Relaxed point defects in La5Th3N8 (R-3m)

Each is one defect in a periodic cell, named by the atoms that it adds and removes. Nearby atoms may have rearranged, and its site needn't be the most stable one. Unless it was free, the lattice is the bulk crystal's, which may come from another functional.

One N vacancy (La20N31Th12), relaxed in r2SCAN:
63
Lattice="-7.4173 -4.2824 6.0656 0 8.5647 6.0656 -7.4173 4.2824 -6.0656" pbc="T T T"
La -7.345 2.196 -3.086
La -3.694 2.132 -3.02
N -12.893 1.097 -1.397
N -5.507 1.111 -1.408
N -1.918 1.104 -1.414
N -11.106 4.194 -1.397
N -3.707 4.207 -1.407
N -7.427 4.281 -1.369
N -9.207 7.534 -1.412
N -5.626 7.53 -1.413
N -7.42 10.63 -1.412
La -7.379 -0.022 0.04
Th -3.703 0.003 -0.006
Th -5.56 3.214 0.001
Th -1.854 3.213 0.001
Th -7.402 6.432 -0.012
La -3.706 6.422 0.002
Th -9.269 9.634 0.004
Th -5.563 9.618 -0.012
Th -11.19 -0.038 0.054
Th -9.271 3.287 0.054
N -11.12 2.138 1.374
N -3.708 2.141 1.381
N -7.441 2.221 1.395
N -9.207 5.289 1.391
N -5.624 5.318 1.412
N -7.412 8.562 1.369
La -7.423 -2.145 3.039
La -3.752 -2.116 3
La -12.978 1.09 3.044
La -9.272 1.071 3.036
La -5.563 1.077 3.039
La -1.853 1.069 3.031
La -11.141 4.271 3.044
La -7.402 4.275 3.045
La -3.71 4.282 3.034
La -0.003 4.284 3.03
La -9.283 7.404 2.979
La -5.575 7.501 3.035
La -1.854 7.496 3.034
N -7.417 0 4.686
N -9.206 3.248 4.659
N -5.624 3.25 4.651
N -11.13 6.432 4.697
N -7.425 6.355 4.658
N -3.71 6.425 4.684
Th -5.566 -1.069 6.069
Th -7.418 2.14 6.067
La -3.723 2.15 6.052
Th -9.272 5.35 6.066
Th -5.563 5.346 6.06
La -0.015 8.573 6.052
N -7.417 4.282 7.447
N -7.42 -2.063 7.474
N -9.208 1.034 7.477
N -5.632 1.034 7.474
N -11.126 4.353 7.478
N -3.706 4.357 7.486
N -12.893 7.47 7.457
N -9.353 7.474 7.46
N -5.498 7.457 7.474
N -1.918 7.454 7.486
La -5.561 3.211 9.097
